Relaxed crystal structures

U3Sb2N2 (I4/mmm), relaxed in PBE:
{"group": "I4/mmm", "cell": {"a": 3.831, "c": 19.806}, "sites": [["U", "2a", 0, 0, 0], ["U", "4e", 0, 0, 0.1911], ["N", "4d", 0, 0.5, 0.25], ["Sb", "4e", 0, 0, 0.407]]}

U3N2Se2 (R-3m), relaxed in PBE:
{"group": "R-3m", "cell": {"a": 3.82, "c": 31.787}, "sites": [["U", "3a", 0, 0, 0], ["Se", "6c", "1/3", "2/3", 0.059], ["U", "6c", "2/3", "1/3", 0.1222], ["N", "6c", "2/3", "1/3", 0.1932]]}

U5N4Te3 (P4/mmm), relaxed in PBE:
{"group": "P4/mmm", "cell": {"a": 3.866, "c": 16.404}, "sites": [["U", "1a", 0, 0, 0], ["Te", "2h", 0.5, 0.5, 0.1121], ["U", "2g", 0, 0, 0.2366], ["N", "4i", 0, 0.5, 0.3064], ["U", "2h", 0.5, 0.5, 0.3768], ["Te", "1b", 0, 0, 0.5]]}
